Relaxed structures from a DFT study of a regular Si-O bond near the interface of HfO2/SiO2 on Si(001)

They can include metastable forms and reference structures, such as a clean host or a free molecule. Learned potentials proposed many of the starting structures, and made any amorphous part.

A reaction's end (H6Hf33O131Si122), relaxed in r2SCAN:
292
Lattice="10.8885 0 0 0 10.8885 0 1.0762 -0.3654 37.9438" pbc="T T T"
O 2.859 2.737 0.135
O 8.322 8.12 0.183
Si 9.465 9.277 0.238
Si 4.039 3.863 0.267
Si 1.597 1.74 0.402
Si 2.008 7.055 0.355
Si 4.109 9.394 0.385
Si 7.517 1.804 0.546
Si 7.203 6.979 0.473
Si 9.19 3.584 0.578
Si 0.247 8.156 1.515
Si 2.835 0.057 1.585
Si 5.682 2.789 1.628
Si 8.493 0.028 1.69
Si 3.036 5.471 1.698
Si 5.638 8.206 1.715
Si 0.106 2.774 1.833
Si 8.316 5.391 1.767
Si 4.279 1.383 2.946
Si 1.568 4.166 3.045
Si 9.791 6.8 2.967
Si 1.538 9.537 2.968
Si 7.041 9.58 3.018
Si 6.936 4.11 3.13
Si 4.35 6.814 3.099
Si 9.791 1.302 3.168
Si 2.936 2.743 4.345
Si 8.409 8.171 4.337
Si 5.636 0.033 4.354
Si 8.356 2.712 4.411
Si 0.22 5.497 4.411
Si 2.919 8.195 4.355
Si 5.654 5.475 4.499
Si 0.266 10.842 4.462
Si 9.741 4.095 5.743
Si 4.291 9.547 5.732
Si 1.614 1.377 5.757
Si 6.988 1.368 5.75
Si 4.261 4.089 5.764
Si 7.064 6.84 5.772
Si 1.575 6.852 5.75
Si 9.743 9.503 5.759
Si 2.957 0.021 7.127
Si 8.37 -0.001 7.077
Si 0.22 2.731 7.099
Si 5.644 2.738 7.1
Si 2.919 5.477 7.097
Si 8.398 5.452 7.128
Si 0.212 8.165 7.128
Si 5.666 8.192 7.104
Si 9.725 1.359 8.443
Si 4.323 1.388 8.481
Si 1.574 4.118 8.451
Si 7.008 4.082 8.465
Si 4.296 6.814 8.461
Si 9.749 6.812 8.496
Si 1.574 9.533 8.467
Si 7.037 9.546 8.463
Si 5.703 0.03 9.815
Si 11.062 -0.021 9.803
Si 8.354 2.7 9.819
Si 2.96 2.784 9.797
Si 5.655 5.448 9.822
Si 11.107 5.448 9.834
Si 2.949 8.185 9.828
Si 8.378 8.18 9.841
Si 1.571 1.381 11.043
Si 9.709 4.081 11.141
Si 4.358 9.559 11.146
Si 4.324 4.104 11.228
Si 1.569 6.828 11.185
Si 6.999 6.817 11.18
Si 9.71 9.534 11.243
Si 7.036 1.338 11.251
Si 2.975 0.091 12.378
Si 11.071 2.655 12.4
Si 2.957 5.514 12.545
Si 8.367 5.453 12.508
Si 5.681 2.711 12.602
Si 5.691 8.213 12.562
Si 11.099 8.173 12.573
Si 8.336 -0.053 12.682
Si 1.535 4.047 13.678
Si 1.675 9.614 13.727
Si 4.288 1.318 13.914
Si 9.8 1.321 13.897
Si 7.074 4.07 13.931
Si 9.709 6.799 13.919
Si 4.245 6.956 13.937
Si 6.999 9.459 14.141
Si 2.624 2.527 15.047
Si 10.944 5.183 15.046
Si 0.574 0.204 15.144
Si 5.852 5.711 15.071
Si 8.755 2.942 15.187
Si 3.282 8.787 15.206
Si 5.103 10.403 15.222
Si 8.178 7.776 15.462
O 1.578 1.414 15.617
O 9.866 4.074 15.649
O 6.96 6.702 15.757
H 0.867 5.812 16.113
H 4.174 4.521 16.185
O 3.071 3.378 16.388
O 4.892 5.189 16.37
O 8.243 2.165 16.525
O 11.205 10.268 16.536
H 5.379 -0.059 16.624
O 2.503 8.679 16.684
O 8.872 8.044 16.932
O 6.634 3.896 17.405
Si 1.293 9.411 17.53
H 5.012 7.033 17.687
Si 7.825 2.898 17.931
O 10.117 5.939 17.945
Si 2.676 3.464 17.996
O 1.139 4.037 18.108
Si 5.492 4.891 18.179
Si 9.801 7.509 18.171
O 11.212 8.308 18.204
O 5.51 6.556 18.353
O 9.243 3.538 18.471
O 3.946 4.32 18.539
O 2.745 1.98 18.608
Si 10.539 4.528 18.645
O 1.98 10.344 18.661
O 7.277 1.779 18.972
Si 2.094 0.827 19.538
O 6.346 4.654 19.556
O 9.031 7.705 19.607
O 0.588 1.338 19.897
O 6.672 10.193 19.954
Si 7.462 0.728 20.205
O 10.708 4.781 20.219
O 9.078 0.478 20.359
O 2.935 0.625 20.894
Si 10.386 1.108 21.05
Si 6.423 4.963 21.086
Si 9.233 7.983 21.199
Hf 6.017 8.778 21.184
O 6.325 6.559 21.464
O 10.364 9.004 21.529
O 7.01 1.328 21.628
O 5.269 4.032 21.743
O 7.862 4.544 21.666
O 3.284 5.737 21.713
O 10.095 2.474 21.946
Hf 9.847 4.509 21.921
O 4.182 8.229 21.889
O 7.84 8.501 21.959
O 9.42 6.62 22.107
O 1.576 7.712 22.108
O 11.003 0.3 22.324
O 2.761 3.167 22.273
Si 3.838 4.351 22.335
Si 3.032 7.185 22.37
O 5.521 10.198 22.533
Hf 3.095 1.05 22.839
Hf 0.7 9.236 23.09
O 11.355 4.894 23.216
Hf 7.6 6.562 23.267
O 2.593 9.954 23.262
Hf 6.569 0.862 23.504
O 4.871 1.927 23.585
O 1.554 1.799 23.811
O 6.487 5.002 23.921
Hf 10.418 1.519 23.991
O 8.4 1.95 24.007
O 3.796 4.595 23.98
O 8.918 4.853 24.045
O 3.349 7.209 24.042
O 5.904 7.579 24.038
Hf 4.487 9.158 24.071
Hf 1.813 3.822 24.287
O 11.476 7.843 24.635
O 10.631 10.573 24.732
Hf 10.418 6.072 24.79
O 8.684 7.425 24.785
O 6.172 10.167 24.892
Hf 7.526 3.595 25.043
Hf 5.061 5.944 25.042
O 3.655 0.378 25.054
O 10.967 3.072 25.305
O 6.568 1.679 25.536
O 1.353 5.496 25.559
Hf 4.535 2.21 25.724
O 2.7 2.996 25.979
O 5.591 4.013 25.998
Hf 2.164 7.338 26.016
O 3.718 8.793 25.989
O 6.662 6.301 26.396
O 3.754 6.051 26.54
O 8.574 9.77 26.504
Hf 6.797 -0.232 26.749
O 9.759 6.02 26.652
Hf 8.267 7.595 26.789
Hf 10.499 10.402 26.796
O 1.416 0.765 26.865
O 7.988 3.765 26.939
O 1.272 9.117 26.862
Hf 3.004 10.484 26.873
O 9.885 1.435 27.042
Hf 0.915 2.703 27.211
O 4.677 0.896 27.346
O 6.466 8.842 27.568
Hf 6.486 4.913 27.933
O 9.953 7.98 28.026
O 1.945 6.933 28.09
O 7.237 1.134 28.197
O 10.358 3.913 28.229
Hf 8.852 2.487 28.389
O 2.201 3.82 28.352
O 4.873 3.682 28.512
Hf 3.36 5.49 28.515
O 8.003 6.18 28.587
Hf 9.928 5.861 28.768
O 5.205 6.399 28.883
O 2.762 9.727 28.851
O 10.612 10.347 28.883
Hf 0.825 8.52 28.976
Hf 5.572 1.873 29.22
O 0.913 1.875 29.357
O 7.279 3.461 29.423
Hf 5.743 8.344 29.395
O 5.38 10.501 29.68
O 3.699 1.511 29.906
O 11.048 6.95 30.121
Hf 2.346 2.986 30.215
O 9.264 1.88 30.288
O 2.885 5.132 30.404
O 7.363 8.229 30.37
Hf 3.565 10.365 30.516
Hf 10.885 0.496 30.591
O 9.519 4.668 30.758
O 4.378 8.48 30.896
O 0.93 9.37 30.887
O 5.838 2.488 31.253
Hf 7.913 3.244 31.404
O 1.924 0.867 31.617
O 1.04 3.693 31.67
Si 7.694 8.413 31.939
Si 10.562 4.51 31.971
O 3.493 3.39 32.077
O 7.049 4.927 32.077
Hf 11.15 7.875 32.131
O 9.156 7.852 32.202
O 9.867 0.083 32.281
O 2.376 7.22 32.27
O 7.441 9.957 32.327
Si 4.816 2.599 32.52
Hf 2.5 5.193 32.468
O 7.803 1.711 32.647
O 11.219 5.824 32.631
O 3.189 9.843 32.709
O 6.484 7.593 32.752
Si 8.396 0.246 32.928
O 4.237 1.125 32.909
Si 2.727 0.479 33.001
O 4.705 5.95 32.952
Hf 4.04 7.963 32.956
O 9.745 3.597 33.077
Si 6.355 5.942 33.089
O 5.431 3.319 33.85
O 11.185 8.726 33.925
O 1.903 0.782 34.322
O 2.417 5.202 34.433
O 7.173 5.841 34.502
O 8.255 0.066 34.553
Si 9.967 3.445 34.733
O 3.4 7.626 34.821
O 11.492 2.891 35.076
O 9.244 7.473 35.238
O 3.472 2.545 35.335
O 8.773 2.517 35.27
O 9.624 4.919 35.288
Si 1.94 1.964 35.44
Si 5.1 2.8 35.372
Si 2.426 6.462 35.439
Si 10.742 8.145 35.352
O 6.184 1.571 35.528
Si 8.47 6.067 35.462
Si 7.798 1.244 35.556
O 11.808 6.993 35.739
O 5.432 3.814 36.61
O 10.792 9.238 36.589
O 1.85 1.274 36.907
O 2.857 5.89 36.903
O 7.847 6.005 36.964
O 8.143 0.777 37.057
H 5.832 9.598 37.117
H 10.761 3.646 37.199
O 4.103 7.891 37.864

A reaction's end (H6Hf33O131Si122), relaxed in r2SCAN:
292
Lattice="10.8885 0 0 0 10.8885 0 1.0762 -0.3654 37.9438" pbc="T T T"
O 2.862 2.734 0.135
O 8.325 8.117 0.185
Si 9.47 9.271 0.243
Si 4.043 3.858 0.27
Si 1.599 1.737 0.405
Si 2.013 7.051 0.358
Si 4.112 9.392 0.4
Si 7.208 6.974 0.478
Si 7.521 1.801 0.55
Si 9.192 3.583 0.587
Si 0.252 8.152 1.524
Si 2.836 0.056 1.598
Si 5.685 2.785 1.637
Si 8.496 0.024 1.697
Si 3.04 5.468 1.704
Si 5.642 8.2 1.726
Si 0.11 2.771 1.84
Si 8.317 5.389 1.78
Si 4.281 1.383 2.96
Si 9.794 6.8 2.981
Si 1.538 9.535 2.983
Si 7.044 9.579 3.029
Si 6.936 4.108 3.144
Si 1.571 4.164 3.055
Si 4.352 6.81 3.113
Si 9.793 1.3 3.179
Si 5.639 0.032 4.369
Si 2.938 2.744 4.361
Si 8.358 2.711 4.427
Si 0.224 5.496 4.425
Si 2.921 8.194 4.372
Si 8.413 8.172 4.353
Si 5.655 5.473 4.519
Si 0.266 10.842 4.479
Si 4.294 9.548 5.75
Si 1.616 1.378 5.775
Si 6.99 1.368 5.77
Si 4.26 4.087 5.789
Si 9.743 4.097 5.761
Si 7.067 6.843 5.791
Si 1.577 6.851 5.77
Si 9.743 9.504 5.782
Si 2.961 0.024 7.147
Si 8.371 0.002 7.103
Si 0.223 2.734 7.12
Si 5.645 2.736 7.126
Si 2.918 5.477 7.124
Si 5.671 8.197 7.126
Si 8.402 5.456 7.15
Si 0.214 8.165 7.151
Si 4.323 1.386 8.513
Si 9.725 1.367 8.466
Si 1.57 4.121 8.484
Si 7.008 4.089 8.486
Si 4.303 6.815 8.483
Si 9.752 6.814 8.527
Si 1.579 9.535 8.488
Si 7.036 9.553 8.496
Si 11.066 -0.015 9.821
Si 8.355 2.714 9.843
Si 2.965 2.79 9.829
Si 2.958 8.187 9.848
Si 5.702 0.033 9.861
Si 11.104 5.449 9.878
Si 5.658 5.452 9.854
Si 8.375 8.181 9.871
Si 1.572 1.386 11.067
Si 9.689 4.091 11.192
Si 1.591 6.829 11.212
Si 6.997 6.82 11.22
Si 4.361 9.543 11.191
Si 7.034 1.369 11.282
Si 4.327 4.111 11.267
Si 9.714 9.543 11.26
Si 2.976 0.092 12.4
Si 11.07 2.662 12.426
Si 2.972 5.522 12.597
Si 8.344 5.464 12.579
Si 5.687 8.189 12.626
Si 11.115 8.181 12.577
Si 8.338 -0.03 12.688
Si 5.687 2.739 12.66
Si 1.538 4.048 13.704
Si 1.674 9.616 13.745
Si 4.287 1.32 13.932
Si 9.795 1.33 13.92
Si 9.742 6.818 13.934
Si 7.02 4.127 14.046
Si 4.256 6.927 14.042
Si 7.012 9.49 14.147
Si 2.63 2.527 15.063
Si 10.951 5.188 15.073
Si 0.565 0.194 15.165
Si 8.744 2.967 15.193
Si 3.28 8.78 15.222
Si 5.102 10.402 15.236
Si 5.85 5.784 15.315
Si 8.25 7.857 15.457
O 1.573 1.403 15.611
O 9.859 4.087 15.675
O 7.049 6.796 15.783
H 0.858 5.814 16.152
O 3.061 3.348 16.4
O 8.215 2.178 16.525
H 5.379 -0.065 16.644
O 11.207 10.259 16.565
O 5.099 5.461 16.736
O 2.499 8.665 16.693
O 8.91 8.12 16.947
Si 1.292 9.378 17.543
O 6.504 3.589 17.815
Si 7.887 2.754 18.004
Si 2.591 3.383 17.95
O 10.048 5.942 17.977
O 1.082 4.003 18.084
Si 5.312 4.63 18.096
Si 9.792 7.528 18.192
O 11.228 8.267 18.229
O 2.684 1.897 18.548
O 9.243 3.515 18.485
H 5.662 8.578 18.541
O 3.841 4.195 18.631
Si 10.518 4.532 18.652
O 1.968 10.276 18.702
O 7.443 1.605 19.013
H 5.501 7.102 19.148
O 5.939 5.554 19.292
O 5.303 8.07 19.279
Si 2.079 0.778 19.533
O 8.99 7.764 19.609
O 0.587 1.319 19.899
O 6.679 10.198 20.004
O 10.726 4.783 20.222
Si 7.548 0.641 20.295
O 9.142 0.328 20.435
Si 6.381 5.164 20.838
O 2.949 0.598 20.873
Si 10.411 1.076 21.066
O 7.828 4.512 21.059
Si 9.158 8.012 21.213
Hf 5.94 8.822 21.216
O 5.265 4.132 21.425
O 6.344 6.641 21.515
O 10.328 8.966 21.599
O 7.108 1.303 21.688
O 3.276 5.781 21.666
Hf 9.719 4.495 21.839
O 10.055 2.454 21.917
O 4.156 8.257 22.019
O 7.795 8.576 21.998
O 9.282 6.596 22.057
O 1.549 7.712 22.148
O 2.828 3.156 22.164
Si 3.876 4.368 22.197
O 11.044 0.296 22.337
Si 3.002 7.187 22.408
O 5.318 10.356 22.55
Hf 3.162 1.028 22.799
O 11.294 4.844 23.147
Hf 0.674 9.243 23.128
Hf 7.554 6.662 23.334
O 2.552 9.975 23.308
Hf 6.548 0.866 23.535
O 4.889 2.003 23.597
O 1.595 1.817 23.746
O 6.465 5.016 23.814
O 3.831 4.603 23.852
O 8.855 4.878 23.939
Hf 10.434 1.547 23.968
O 8.414 1.994 24.028
O 3.318 7.184 24.078
O 5.872 7.609 24.083
Hf 4.445 9.195 24.098
Hf 1.837 3.831 24.177
Hf 10.42 6.038 24.743
O 11.452 7.83 24.66
O 10.624 10.601 24.732
O 8.721 7.461 24.787
O 6.233 10.139 24.863
Hf 7.503 3.613 25.01
Hf 5.031 5.919 24.996
O 3.727 0.351 25.053
O 10.991 3.087 25.259
O 6.569 1.669 25.546
O 1.366 5.483 25.482
Hf 4.533 2.211 25.731
O 2.708 3.023 25.907
O 5.587 4.016 25.931
Hf 2.151 7.321 26.009
O 3.704 8.782 26.013
O 6.698 6.266 26.333
O 3.754 6.024 26.52
O 8.596 9.769 26.524
O 9.768 5.993 26.613
Hf 6.811 -0.243 26.737
O 1.449 0.779 26.84
Hf 8.287 7.588 26.785
Hf 10.515 10.421 26.786
O 7.989 3.753 26.907
O 1.27 9.12 26.867
Hf 3.016 10.475 26.891
O 9.92 1.455 27.027
Hf 0.933 2.719 27.158
O 4.684 0.886 27.355
O 6.479 8.821 27.55
Hf 6.503 4.912 27.897
O 9.966 7.942 28.02
O 1.943 6.908 28.077
O 7.26 1.124 28.184
O 10.38 3.912 28.204
O 2.23 3.795 28.326
Hf 8.867 2.489 28.372
O 4.898 3.659 28.45
Hf 3.371 5.475 28.497
O 8.014 6.169 28.559
Hf 9.945 5.853 28.752
O 5.219 6.387 28.854
O 2.768 9.722 28.856
O 10.612 10.334 28.872
Hf 0.828 8.512 28.971
Hf 5.59 1.867 29.201
O 0.92 1.866 29.347
O 7.291 3.462 29.403
Hf 5.756 8.332 29.383
O 5.399 10.487 29.667
O 3.719 1.505 29.899
O 11.061 6.937 30.113
Hf 2.351 2.969 30.202
O 9.271 1.877 30.27
O 2.902 5.111 30.386
O 7.373 8.213 30.363
Hf 3.59 10.361 30.515
Hf 10.892 0.49 30.58
O 9.53 4.662 30.742
O 4.393 8.469 30.884
O 0.923 9.362 30.88
O 5.845 2.496 31.237
Hf 7.921 3.241 31.389
O 1.936 0.858 31.606
O 1.048 3.687 31.655
Si 7.704 8.406 31.932
Si 10.57 4.503 31.959
O 3.496 3.377 32.074
O 7.066 4.924 32.072
Hf 11.159 7.867 32.129
O 9.166 7.844 32.194
O 9.876 0.089 32.274
O 2.387 7.21 32.256
O 7.455 9.952 32.313
Si 4.825 2.594 32.511
Hf 2.507 5.182 32.458
O 7.805 1.707 32.629
O 11.228 5.815 32.622
O 6.495 7.588 32.748
O 3.201 9.835 32.697
Si 8.403 0.245 32.919
O 4.252 1.114 32.89
O 4.718 5.942 32.943
Hf 4.049 7.952 32.949
Si 2.738 0.473 32.992
O 9.754 3.592 33.065
Si 6.368 5.936 33.086
O 5.438 3.311 33.843
O 11.191 8.718 33.922
O 1.918 0.776 34.315
O 2.429 5.198 34.422
O 8.259 0.065 34.544
O 7.18 5.836 34.501
Si 9.976 3.439 34.724
O 3.409 7.62 34.811
O 11.501 2.883 35.068
O 9.252 7.467 35.236
O 3.481 2.538 35.328
O 8.781 2.512 35.257
O 9.632 4.914 35.28
Si 1.949 1.956 35.437
Si 5.108 2.795 35.369
Si 2.436 6.456 35.434
Si 10.749 8.139 35.352
O 6.192 1.567 35.523
Si 8.479 6.06 35.464
Si 7.806 1.241 35.553
O 11.817 6.984 35.731
O 5.437 3.807 36.61
O 10.801 9.227 36.591
O 1.858 1.27 36.905
O 2.867 5.89 36.9
O 7.859 5.997 36.966
O 8.154 0.78 37.054
H 5.838 9.599 37.135
H 10.759 3.645 37.206
O 4.106 7.891 37.87

A reaction's end (H6Hf33O131Si122), relaxed in r2SCAN:
292
Lattice="10.8885 0 0 0 10.8885 0 1.0762 -0.3654 37.9438" pbc="T T T"
O 2.862 2.734 0.135
O 8.325 8.117 0.185
Si 9.47 9.272 0.243
Si 4.043 3.858 0.27
Si 1.599 1.737 0.404
Si 2.013 7.051 0.358
Si 4.112 9.392 0.401
Si 7.208 6.974 0.479
Si 7.521 1.802 0.55
Si 9.192 3.583 0.587
Si 0.252 8.152 1.524
Si 2.836 0.056 1.598
Si 5.685 2.785 1.637
Si 8.496 0.024 1.697
Si 3.039 5.468 1.704
Si 5.642 8.2 1.726
Si 0.11 2.771 1.84
Si 8.317 5.389 1.781
Si 4.281 1.383 2.96
Si 9.794 6.799 2.981
Si 1.539 9.535 2.983
Si 7.044 9.579 3.03
Si 6.936 4.108 3.144
Si 1.571 4.164 3.055
Si 4.352 6.809 3.113
Si 9.793 1.3 3.179
Si 5.639 0.032 4.369
Si 2.938 2.744 4.361
Si 8.358 2.711 4.427
Si 0.224 5.496 4.426
Si 2.921 8.194 4.372
Si 8.413 8.172 4.353
Si 5.655 5.472 4.52
Si 0.266 10.842 4.479
Si 4.295 9.548 5.75
Si 1.616 1.378 5.775
Si 6.99 1.368 5.77
Si 4.26 4.087 5.789
Si 9.743 4.097 5.762
Si 7.067 6.843 5.791
Si 1.577 6.851 5.77
Si 9.743 9.504 5.782
Si 2.961 0.024 7.147
Si 8.371 0.002 7.103
Si 0.223 2.734 7.121
Si 5.646 2.736 7.126
Si 2.918 5.477 7.124
Si 5.671 8.197 7.127
Si 8.402 5.455 7.15
Si 0.214 8.165 7.151
Si 4.323 1.385 8.513
Si 9.726 1.367 8.466
Si 1.57 4.121 8.484
Si 7.008 4.089 8.487
Si 4.303 6.814 8.483
Si 9.752 6.813 8.527
Si 1.579 9.534 8.488
Si 7.036 9.552 8.496
Si 11.066 -0.015 9.821
Si 8.355 2.714 9.843
Si 2.965 2.79 9.829
Si 2.958 8.186 9.848
Si 5.702 0.033 9.862
Si 11.104 5.449 9.878
Si 5.658 5.451 9.854
Si 8.376 8.181 9.871
Si 1.572 1.386 11.067
Si 9.689 4.09 11.192
Si 1.591 6.828 11.212
Si 6.997 6.819 11.22
Si 4.361 9.543 11.191
Si 7.034 1.369 11.282
Si 4.327 4.111 11.267
Si 9.714 9.542 11.26
Si 2.976 0.092 12.4
Si 11.07 2.662 12.425
Si 2.972 5.521 12.597
Si 8.344 5.464 12.579
Si 5.687 8.188 12.626
Si 11.116 8.181 12.577
Si 8.338 -0.03 12.688
Si 5.687 2.739 12.661
Si 1.538 4.047 13.704
Si 1.674 9.616 13.745
Si 4.287 1.319 13.932
Si 9.796 1.33 13.92
Si 9.742 6.818 13.934
Si 7.02 4.126 14.046
Si 4.256 6.926 14.042
Si 7.013 9.489 14.148
Si 2.63 2.526 15.063
Si 10.952 5.188 15.073
Si 0.566 0.194 15.165
Si 8.745 2.967 15.193
Si 3.28 8.779 15.222
Si 5.101 10.401 15.236
Si 5.851 5.784 15.315
Si 8.25 7.857 15.457
O 1.573 1.403 15.611
O 9.859 4.087 15.675
O 7.05 6.795 15.783
H 0.859 5.813 16.152
O 3.06 3.348 16.4
O 8.215 2.178 16.525
H 5.378 -0.066 16.644
O 11.207 10.258 16.565
O 5.1 5.461 16.736
O 2.499 8.665 16.693
O 8.91 8.12 16.948
Si 1.292 9.378 17.543
O 6.502 3.587 17.816
Si 7.886 2.753 18.004
Si 2.59 3.384 17.95
O 10.048 5.942 17.977
O 1.081 4.002 18.083
Si 5.311 4.629 18.096
Si 9.792 7.529 18.192
O 11.228 8.268 18.23
O 2.684 1.898 18.549
O 9.242 3.516 18.485
H 5.667 8.576 18.543
O 3.84 4.197 18.631
Si 10.517 4.532 18.652
O 1.969 10.277 18.701
O 7.444 1.604 19.013
H 5.504 7.099 19.149
O 5.939 5.554 19.292
O 5.306 8.069 19.279
Si 2.08 0.778 19.533
O 8.99 7.765 19.609
O 0.587 1.318 19.899
O 6.68 10.198 20.005
O 10.726 4.783 20.222
Si 7.549 0.641 20.295
O 9.142 0.327 20.436
Si 6.382 5.164 20.838
O 2.949 0.597 20.873
Si 10.411 1.075 21.066
O 7.828 4.512 21.06
Si 9.159 8.012 21.213
Hf 5.94 8.821 21.216
O 5.265 4.132 21.425
O 6.345 6.64 21.516
O 10.328 8.966 21.6
O 7.107 1.304 21.687
O 3.276 5.781 21.666
Hf 9.719 4.495 21.839
O 10.056 2.454 21.917
O 4.156 8.257 22.019
O 7.795 8.576 21.998
O 9.283 6.596 22.056
O 1.549 7.712 22.148
O 2.828 3.156 22.164
Si 3.876 4.368 22.197
O 11.045 0.296 22.337
Si 3.002 7.187 22.408
O 5.318 10.357 22.55
Hf 3.162 1.028 22.799
O 11.295 4.844 23.147
Hf 0.675 9.243 23.129
Hf 7.555 6.663 23.334
O 2.553 9.975 23.308
Hf 6.548 0.866 23.535
O 4.889 2.003 23.597
O 1.595 1.818 23.747
O 6.465 5.016 23.814
O 3.831 4.603 23.852
O 8.855 4.879 23.939
Hf 10.434 1.547 23.968
O 8.414 1.994 24.028
O 3.318 7.184 24.078
O 5.872 7.609 24.082
Hf 4.446 9.196 24.098
Hf 1.837 3.831 24.177
Hf 10.421 6.039 24.743
O 11.452 7.83 24.66
O 10.624 10.601 24.732
O 8.721 7.461 24.787
O 6.233 10.14 24.863
Hf 7.503 3.613 25.01
Hf 5.031 5.92 24.996
O 3.727 0.351 25.053
O 10.992 3.087 25.259
O 6.569 1.67 25.546
O 1.366 5.483 25.482
Hf 4.533 2.212 25.73
O 2.708 3.024 25.908
O 5.587 4.016 25.931
Hf 2.151 7.321 26.009
O 3.704 8.782 26.013
O 6.698 6.267 26.333
O 3.755 6.024 26.52
O 8.596 9.769 26.524
O 9.769 5.993 26.613
Hf 6.811 -0.243 26.737
O 1.449 0.779 26.84
Hf 8.288 7.588 26.784
Hf 10.515 10.422 26.787
O 7.989 3.753 26.906
O 1.271 9.121 26.867
Hf 3.016 10.475 26.89
O 9.921 1.455 27.027
Hf 0.933 2.719 27.158
O 4.684 0.886 27.355
O 6.479 8.821 27.55
Hf 6.503 4.912 27.897
O 9.966 7.942 28.02
O 1.943 6.909 28.077
O 7.26 1.125 28.184
O 10.38 3.912 28.204
O 2.231 3.795 28.326
Hf 8.868 2.49 28.372
O 4.898 3.66 28.45
Hf 3.371 5.475 28.497
O 8.014 6.17 28.559
Hf 9.945 5.854 28.752
O 5.219 6.387 28.853
O 2.768 9.722 28.856
O 10.612 10.335 28.872
Hf 0.829 8.512 28.971
Hf 5.591 1.868 29.201
O 0.92 1.866 29.347
O 7.292 3.463 29.402
Hf 5.756 8.332 29.383
O 5.4 10.488 29.666
O 3.719 1.506 29.898
O 11.061 6.938 30.113
Hf 2.351 2.97 30.202
O 9.271 1.878 30.27
O 2.902 5.112 30.386
O 7.373 8.214 30.363
Hf 3.59 10.362 30.515
Hf 10.892 0.491 30.58
O 9.53 4.663 30.742
O 4.393 8.47 30.884
O 0.924 9.363 30.88
O 5.845 2.497 31.237
Hf 7.921 3.242 31.389
O 1.937 0.859 31.606
O 1.048 3.688 31.655
Si 7.704 8.406 31.932
Si 10.57 4.504 31.958
O 3.496 3.378 32.074
O 7.066 4.925 32.072
Hf 11.159 7.868 32.129
O 9.166 7.845 32.194
O 9.876 0.089 32.274
O 2.388 7.211 32.256
O 7.455 9.952 32.313
Si 4.825 2.595 32.511
Hf 2.507 5.183 32.458
O 7.805 1.708 32.629
O 11.228 5.816 32.622
O 6.495 7.589 32.748
O 3.201 9.836 32.697
Si 8.404 0.246 32.919
O 4.253 1.115 32.89
O 4.718 5.943 32.943
Hf 4.049 7.953 32.949
Si 2.739 0.474 32.992
O 9.754 3.593 33.065
Si 6.368 5.937 33.086
O 5.438 3.312 33.843
O 11.191 8.719 33.922
O 1.918 0.777 34.314
O 2.429 5.199 34.422
O 8.259 0.066 34.544
O 7.18 5.837 34.501
Si 9.976 3.44 34.723
O 3.409 7.62 34.811
O 11.501 2.884 35.068
O 9.252 7.468 35.237
O 3.481 2.54 35.328
O 8.781 2.513 35.257
O 9.632 4.915 35.28
Si 1.949 1.958 35.437
Si 5.108 2.796 35.369
Si 2.436 6.457 35.434
Si 10.749 8.139 35.352
O 6.193 1.569 35.523
Si 8.479 6.061 35.464
Si 7.806 1.242 35.553
O 11.817 6.985 35.731
O 5.437 3.807 36.61
O 10.801 9.228 36.592
O 1.858 1.271 36.904
O 2.867 5.891 36.9
O 7.859 5.998 36.967
O 8.154 0.781 37.054
H 5.838 9.599 37.135
H 10.758 3.645 37.206
O 4.106 7.891 37.87
